Relaxed surfaces of La2Si2O7 (C2/m)

Miller indices refer to the conventional cell with roughly a = 7.2 Å, b = 9.4 Å, c = 4.8 Å, beta = 100.9°. A slab's termination, or an adsorbate's site, needn't be the most stable one. Unless it was free, the lattice is the bulk crystal's, which may come from another functional.

A (110) slab (4 La, 14 O and 4 Si atoms), relaxed in r2SCAN+rVV10 with the first 10 atoms held:
22
Lattice="4.7489 0 0 0.667 5.9181 0 0 0 25.6491" pbc="T T F"
O 1.477 3.828 10.511
Si 2.386 5.001 11.189
La 4.749 2.267 11.693
O 0.81 0.053 12.133
O 3.59 4.346 12.053
O 3.271 1.554 13.516
O 1.159 3.178 13.596
La 4.749 5.258 13.957
Si 2.363 2.524 14.461
O 3.271 3.697 15.138
O 2.371 1.687 7.817
O 4.482 5.286 8.032
La 0.87 3.319 8.281
Si 3.219 0.679 8.767
O 4.371 1.695 9.405
O 2.325 0.126 10.054
O 1.757 1.48 15.596
O 5.127 5.829 16.244
Si 0.863 0.927 16.882
La 3.879 4.206 17.368
O 0.267 2.239 17.617
O 2.378 5.838 17.833

A (011) slab (10 La, 35 O and 10 Si atoms), relaxed in r2SCAN+rVV10 with the first 21 atoms held:
55
Lattice="7.2671 0 0 -0.8717 10.5288 0 0 0 25.8322" pbc="T T F"
O 1.51 1.695 11.22
Si 1.583 5.426 11.151
O 1.252 7.013 11.329
O 5.657 5.715 11.736
La 2.762 8.848 11.656
O 4.372 0.584 12.004
La 6.395 7.981 12.084
O 0.639 9.815 12.411
O 1.252 4.604 12.52
Si 1.179 0.873 12.589
O 6.831 1.035 12.916
Si 5.217 1.197 13.243
O 4.272 7.994 13.312
O 4.885 2.784 13.421
La 6.395 4.618 13.748
O 2.023 1.486 13.828
O -0.133 6.883 14.096
La 2.762 3.751 14.177
O 4.272 5.585 14.504
O 4.885 0.375 14.612
Si 3.94 7.172 14.681
O 0.908 9.024 7.469
La 6.594 7.431 7.932
O 5.073 8.991 7.911
O 1.706 1.2 8.434
Si 0.973 10.105 8.653
O 5.249 6.085 9.158
O 5.778 0.825 9.312
Si 5.281 9.777 9.299
La 0.084 2.625 9.614
O -0.334 9.584 9.595
O 2.286 9.974 9.605
O 0.883 4.743 9.85
La 3.656 1.725 10.059
O 5.162 3.599 10.118
Si 4.826 5.191 10.439
O 4.776 8.905 10.565
O 3.231 5.264 10.882
O 2.293 7.334 14.95
O 0.748 3.694 15.267
Si 0.698 7.408 15.393
O 0.361 8.999 15.714
La 2.739 0.345 15.773
O 4.64 7.855 15.983
O 3.238 2.625 16.227
O 5.857 3.015 16.237
La 5.439 9.974 16.218
O 0.617 1.245 16.521
Si 0.243 2.821 16.533
O 0.275 6.513 16.674
Si 4.55 2.494 17.179
O 4.689 0.87 17.398
O 0.45 3.607 17.922
La 6.197 5.168 17.901
O 4.616 3.575 18.364

A (010) slab (6 La, 21 O and 6 Si atoms), relaxed in r2SCAN+rVV10:
33
Lattice="4.7489 0 0 1.334 7.1436 0 0 0 28.8287" pbc="T T F"
La 0 0 8.089
O 1.68 1.619 8.31
O 4.403 5.525 8.31
Si 2.427 2.038 9.683
O 3.041 3.572 9.721
Si 3.656 5.106 9.683
O 3.719 1.029 9.816
O 2.364 6.115 9.816
O 1.499 1.852 11.023
O 4.584 5.292 11.023
La 0 0 11.706
La 0.667 3.572 12.484
O 3.894 1.739 13.077
O 2.189 5.404 13.077
O 2.374 0 14.414
Si 2.987 1.552 14.414
O 1.755 2.592 14.414
O 4.327 4.552 14.414
Si 3.096 5.591 14.414
O 3.894 1.739 15.752
O 2.189 5.404 15.752
La 0.667 3.572 16.345
La 0 0 17.123
O 1.499 1.852 17.805
O 4.584 5.292 17.805
O 3.719 1.029 19.012
O 2.364 6.115 19.012
Si 2.427 2.038 19.145
O 3.041 3.572 19.107
Si 3.656 5.106 19.145
O 1.68 1.619 20.519
O 4.403 5.525 20.519
La 0 0 20.739

A (132) slab (12 La, 42 O and 12 Si atoms), relaxed in r2SCAN+rVV10 with the first 26 atoms held:
66
Lattice="8.0222 0 0 3.3463 11.397 0 0 0 27.1968" pbc="T T F"
O 2.392 2.067 11.322
O 3.932 9.224 11.468
O 6.701 7.818 12.227
O 4.895 3.578 12.373
O 4.201 0.489 12.482
Si 2.722 1.162 12.624
La 6.35 1.668 12.554
O 4.949 11.343 12.723
Si 3.83 10.128 12.822
La 8.225 9.621 12.891
O 10.374 10.801 12.964
O 9.679 7.711 13.073
O 7.873 3.472 13.219
O 2.62 2.065 13.978
O 4.16 9.223 14.124
O 3.466 6.133 14.233
La 5.615 7.313 14.305
Si 10.009 6.806 14.375
O 8.89 5.591 14.474
La 4.143 3.869 14.642
Si 7.771 4.375 14.572
O 6.293 5.049 14.714
O 5.598 1.959 14.823
O 7.138 9.117 14.97
O 9.907 7.71 15.729
O 8.101 3.471 15.875
O 0.977 2.433 8.713
O 9.968 9.074 8.721
O 7.71 10.997 8.739
La 3.266 1.783 9.017
O 6.83 0.345 9.074
Si 9.187 10.4 9.202
Si 8.212 1.181 9.448
O 1.413 0.096 9.46
O 6.189 7.667 9.636
O 4.571 3.446 9.746
La 6.01 9.769 10.182
La 2.308 7.671 10.587
O 8.292 6.284 10.684
O 8.703 9.799 10.696
O 7.751 1.941 10.812
Si 6.757 6.807 10.878
Si 4.54 4.436 11.034
O 3.09 5.231 11.032
La 8.959 3.968 11.119
O 5.789 5.522 11.083
O 4.704 0.015 16.114
La 1.534 1.569 16.078
O 7.403 0.306 16.165
Si 5.954 1.101 16.163
Si 7.083 10.127 16.319
O 2.742 3.596 16.384
O 5.137 7.135 16.5
O 5.548 10.65 16.512
La 3.509 9.264 16.61
La 7.83 7.165 17.014
O 5.922 2.091 17.451
O 7.651 9.268 17.561
Si 2.281 4.357 17.749
O 9.08 5.441 17.737
Si 4.652 6.534 17.995
O 3.663 5.193 18.122
La 7.227 3.754 18.18
O 1.494 3.105 18.484
O 6.13 5.937 18.458
O 3.872 7.86 18.476

A (021) slab (8 La, 28 O and 8 Si atoms), relaxed in r2SCAN+rVV10 with the first 20 atoms held:
44
Lattice="7.1893 0 0 -2.7917 6.7095 0 0 0 29.2313" pbc="T T F"
O -0.257 3.029 12.233
La 4.562 2.842 12.616
Si -1.06 6.153 12.697
O 2.28 3.529 12.884
O 1.348 1.033 12.956
O 4.814 5.247 13.029
Si 0.965 2.622 13.216
La 2.532 5.933 13.296
O 0.162 5.747 13.68
O 4.877 1.338 14.457
O 0.516 2.795 14.774
O 2.439 5.095 15.552
La 0.069 4.909 15.935
Si 4.428 1.51 16.015
O -2.213 5.595 16.203
O 3.113 0.604 16.347
O 4.044 3.099 16.275
Si 3.661 4.688 16.535
La 0.83 1.29 16.615
O 5.65 1.104 16.998
O 4.797 4.557 8.526
O 4.211 0.483 8.989
O 2.007 3.615 9.038
Si 3.471 4.286 9.418
O -0.474 1.468 9.682
La -0.526 3.852 9.729
La 2.382 1.306 9.902
Si 5.463 0.472 10.029
O 3.173 5.637 10.305
O 4.078 3.113 10.406
O -0.687 5.966 11.109
O 4.769 0.784 11.502
O 0.623 3.348 17.729
O 3.287 4.876 18.122
O 1.315 1.019 18.825
O -0.572 5.204 18.926
Si -0.071 3.66 19.203
La 3.011 2.826 19.329
La 5.919 0.28 19.502
O 5.867 2.664 19.55
Si -0.87 6.556 19.813
O 3.386 0.517 20.194
O 1.181 3.65 20.242
O -2.196 6.284 20.706

A (100) slab (6 La, 21 O and 6 Si atoms), relaxed in r2SCAN+rVV10:
33
Lattice="4.7489 0 0 0 9.4374 0 0 0 26.8874" pbc="T T F"
O 1.793 1.442 8.715
O 1.793 7.996 8.715
Si 2.305 0 9.243
O 3.94 0 9.268
La 4.665 2.301 9.756
La 4.665 7.136 9.756
O 3.349 4.719 9.927
O 1.845 0 10.871
Si 2.381 4.719 11.256
O 1.385 3.392 11.352
O 1.385 6.045 11.352
O 3.932 1.365 11.827
O 3.932 8.072 11.827
Si 3.056 0 11.97
O 3.446 4.719 12.532
O 2.374 0 13.444
La 0 2.92 13.444
La 0 6.517 13.444
O 1.303 4.719 14.356
Si 1.692 0 14.918
O 0.816 1.365 15.061
O 0.816 8.072 15.061
O 3.363 3.392 15.535
O 3.363 6.045 15.535
Si 2.368 4.719 15.632
O 2.904 0 16.016
O 1.4 4.719 16.96
La 0.084 2.301 17.131
La 0.084 7.136 17.131
O 0.809 0 17.62
Si 2.444 0 17.645
O 2.956 1.442 18.172
O 2.956 7.996 18.172

A (31-2) slab (12 La, 42 O and 12 Si atoms), relaxed in r2SCAN+rVV10 with the first 24 atoms held:
66
Lattice="7.1893 0 0 0.7061 12.2987 0 0 0 26.0578" pbc="T T F"
O 1.222 11.125 10.996
O 6.578 3.64 11.441
O 1.444 6.433 11.504
La 6.264 6.014 11.578
Si 2.666 5.399 11.752
O 4.814 1.679 11.956
O 4.751 10.089 12.124
O 3.981 6.2 12.291
Si 6.129 2.48 12.495
O 0.162 1.445 12.743
La 2.532 1.865 12.669
O 2.217 4.239 12.806
O 1.09 9.052 13.251
O 3.145 11.846 13.314
La 0.775 11.426 13.389
Si 4.368 10.811 13.562
O 6.516 7.092 13.767
O 5.746 3.203 13.934
O 5.682 11.612 14.101
Si 0.641 7.892 14.306
La 4.233 7.277 14.479
O 1.863 6.858 14.554
O 3.918 9.651 14.617
O 2.085 2.166 15.062
O 5.787 8.06 7.825
La 3.568 7.625 7.921
O 3.668 5.483 8.018
O 1.981 3.426 8.365
O 1.225 7.994 8.745
O 4.616 3.034 8.811
Si 3.368 4.106 8.842
Si 6.852 7.568 8.903
O 2.786 11.681 8.871
La 7.099 3.129 9.165
O 6.849 0.821 9.319
O 6.651 6.009 9.312
La 4.09 0.626 9.5
O 5.56 10.823 9.741
Si 1.685 12.294 9.884
O 3.919 8.638 10.056
O 3.164 4.583 10.425
O 6.438 8.401 10.465
O 1.934 1.202 10.558
Si 5.169 9.557 10.587
La 1.767 8.882 10.963
La 1.54 4.409 15.095
Si 5.327 3.734 15.471
O 1.373 12.09 15.5
O 4.058 4.89 15.593
O 7.332 8.709 15.633
O 6.577 4.653 16.002
Si 1.622 0.997 16.174
O 4.937 2.468 16.317
La 5.7 0.366 16.557
O 2.941 0.171 16.739
O 3.846 7.282 16.746
La 3.397 10.162 16.893
O 0.521 1.61 17.187
Si 3.645 5.723 17.155
Si 7.129 9.185 17.215
O 5.88 10.257 17.247
O 2.082 5.297 17.313
O 1.326 9.866 17.693
O 6.829 7.808 18.04
La 6.929 5.666 18.137
O 4.709 5.231 18.233

A (111) slab (8 La, 28 O and 8 Si atoms), relaxed in r2SCAN+rVV10 with the first 20 atoms held:
44
Lattice="5.9556 0 0 0.99 7.9609 0 0 0 29.7021" pbc="T T F"
La 4.693 6.556 12.492
O 1.986 0.344 12.592
Si 4.705 2.899 12.709
O 5.567 4.281 12.772
O 5.69 1.648 13.163
Si 0.719 0.398 13.617
O 6.802 6.976 13.553
O 3.438 2.953 13.734
La 1.721 4.702 13.834
O 3.657 5.927 14.573
O 1.234 0.667 15.129
La 3.171 1.892 15.868
O 1.454 3.64 15.968
Si 4.173 6.196 16.085
O 5.035 7.578 16.149
O 5.158 4.945 16.539
O 5.281 2.312 16.93
Si 6.143 3.695 16.994
O 2.906 6.25 17.11
La 0.199 0.038 17.21
O 4.307 1.131 8.676
O 2.863 4.892 9.024
La 4.854 3.742 9.228
O 1.71 7.35 9.503
Si 5.452 0.541 9.679
O 0.412 1.891 9.902
O 6.315 5.18 10.033
Si 1.895 5.71 10.04
La 2.502 1.188 10.4
O 5.542 7.956 10.91
O 4.043 2.795 11.218
O 2.596 5.656 11.515
O 2.296 0.938 18.187
O 0.849 3.798 18.484
O 6.295 6.599 18.792
La 2.389 5.406 19.303
Si 2.997 0.884 19.662
O 4.532 1.413 19.669
O 4.48 4.703 19.8
Si 5.395 6.052 20.023
O 4.172 7.205 20.199
La 5.993 2.851 20.474
O 2.029 1.702 20.678
O 6.54 5.462 21.026

A (11-1) slab (12 La, 42 O and 12 Si atoms), relaxed in r2SCAN+rVV10 with the first 24 atoms held:
66
Lattice="7.1893 0 0 3.4025 11.4148 0 0 0 27.3439" pbc="T T F"
O 3.049 5.583 11.721
O 4.751 11.29 11.721
O 6.932 1.92 12.293
O 8.633 7.627 12.293
La 4.562 1.546 12.497
La 6.264 7.253 12.497
Si 0.965 1.018 12.856
Si 2.666 6.725 12.856
O 2.28 1.948 13.114
O 6.578 4.958 13.119
O 3.981 7.655 13.114
O 8.279 10.665 13.119
O 0.516 0.252 14.224
O 4.814 3.262 14.23
O 2.217 5.959 14.224
O 6.516 8.969 14.23
Si 6.129 4.192 14.487
Si 7.83 9.9 14.487
La 2.532 3.664 14.847
La 4.233 9.372 14.847
O 7.351 3.29 15.051
O 9.052 8.998 15.051
O 5.746 5.334 15.623
O 7.447 11.042 15.623
O 4.577 1.522 7.923
O 5.703 7.956 8.303
La 3.468 7.732 8.525
La 2.572 1.654 8.873
O 9.59 10.853 8.89
Si 5.675 0.968 8.991
O 6.9 2.036 9.248
O 3.603 5.629 9.166
O 8.334 8.106 9.169
O 5.426 10.965 9.196
Si 6.778 7.788 9.458
O 2.089 3.661 10.123
O 6.587 6.418 10.317
O 4.635 0.786 10.357
Si 3.374 4.642 10.431
O 3.884 9.055 10.466
Si 5.075 10.158 10.507
O 6.407 9.073 10.702
O 4.611 3.66 10.832
La 6.955 3.87 10.754
La 8.849 9.826 10.867
O 2.483 1.55 16.512
La 8.837 6.799 16.477
La 7.328 1.34 16.59
O 4.089 7.552 16.642
Si 5.422 6.467 16.837
Si 3.719 0.568 16.913
O 6.613 7.57 16.878
O 2.459 4.424 16.987
O 3.909 10.207 17.027
O 5.004 1.549 17.22
Si 3.718 8.837 17.886
O 7.383 3.174 18.095
O 5.071 5.66 18.148
O 9.352 8.519 18.175
O 6.893 10.995 18.177
Si 1.418 4.242 18.353
La 4.521 3.556 18.471
O 8.095 5.772 18.454
La 7.028 8.893 18.819
O 4.793 8.669 19.041
O 2.517 3.688 19.421

A (22-1) slab (8 La, 28 O and 8 Si atoms), relaxed in r2SCAN+rVV10 with the first 16 atoms held:
44
Lattice="5.9556 0 0 -2.5855 10.3113 0 0 0 26.3237" pbc="T T F"
La 2.639 8.604 11.591
O -1.207 9.725 11.806
O -0.389 2.076 11.911
O -0.798 5.901 11.858
La 1.721 3.198 12.126
O 2.906 6.706 13.033
O 2.756 1.271 13.133
O 3.657 4.153 13.191
Si 4.173 5.688 13.172
Si -0.345 10.047 13.152
O 0.922 9.029 13.29
La 4.693 2.226 14.198
O 0.847 3.348 14.412
O -0.921 6.01 14.518
O -1.33 9.834 14.465
La 1.189 7.131 14.732
O 1.951 6.43 8.009
O 0.747 8.961 8.071
Si 1.693 7.846 8.717
La 3.08 4.67 8.828
O -0.934 5.563 9.275
O 3.108 8.401 9.36
O 0.22 1.453 9.501
La -0.661 10.08 9.474
O 3.645 2.685 10.075
O 0.765 7.456 10.198
Si 0.079 5.947 10.448
Si 4.87 1.622 10.474
O 1.37 4.941 10.55
O 4.061 0.193 10.643
O 2.352 5.231 15.68
O 5.043 0.482 15.774
Si 1.544 3.802 15.85
Si -2.207 9.788 15.876
O 3.063 8.279 16.125
O 2.768 2.739 16.249
O 0.238 3.97 16.823
La 4.49 5.655 16.85
O 0.72 7.334 16.964
O -1.194 10.171 17.048
La 3.334 0.753 17.495
Si 2.135 7.889 17.607
O 3.081 6.774 18.253
O 1.877 9.304 18.315

A (11-2) slab (10 La, 35 O and 10 Si atoms), relaxed in r2SCAN+rVV10 with the first 17 atoms held:
55
Lattice="5.9556 0 0 2.3801 11.7887 0 0 0 26.4938" pbc="T T F"
La 6.154 4.909 11.654
O 5.888 7.286 11.834
Si 7.085 11.366 11.809
O 3.438 0.43 12.38
Si 4.621 8.139 12.405
La 3.171 2.807 12.56
O 7.947 10.713 13.029
O 2.136 4.917 13.084
O 3.636 7.109 13.247
O 5.136 9.301 13.409
O 5.281 3.504 13.464
La 4.101 11.41 13.934
O 1.454 1.999 14.114
Si 2.651 6.079 14.089
Si 6.143 2.851 14.685
O 7.34 6.932 14.66
La 7.073 9.309 14.84
O 3.415 0.183 7.381
La 3.741 2.227 8.28
O 2.949 4.365 8.278
O 3.116 8.519 8.599
La 4.824 10.741 8.697
O 5.708 8.435 8.859
O 5.868 2.064 8.952
Si 4.327 7.841 9.381
O 4.419 6.247 9.562
Si 3.22 5.081 9.667
O 2.193 1.013 9.766
Si 0.766 1.655 10.238
O 1.94 5.857 10.299
La 7.456 8.252 10.32
O 6.59 10.404 10.611
O 3.97 4.024 10.691
O 3.92 8.548 10.964
O 5.855 0.61 11.173
O 1.193 2.913 11.171
O 4.992 1.819 15.321
O 6.079 11.304 15.323
O 3.351 5.669 15.53
O 3.302 10.194 15.802
O 6.637 3.814 15.882
La 5.772 5.965 16.174
O 5.332 8.361 16.195
Si 4.126 0.774 16.256
O 2.699 1.415 16.728
Si 4.052 9.136 16.827
O 2.853 7.971 16.932
Si 2.945 6.377 17.112
O 4.98 0.365 17.542
O 1.564 5.783 17.635
La 2.448 3.476 17.797
O 4.156 5.699 17.895
La 1.15 0.201 18.214
O 4.323 9.853 18.216
O 1.477 2.246 19.113
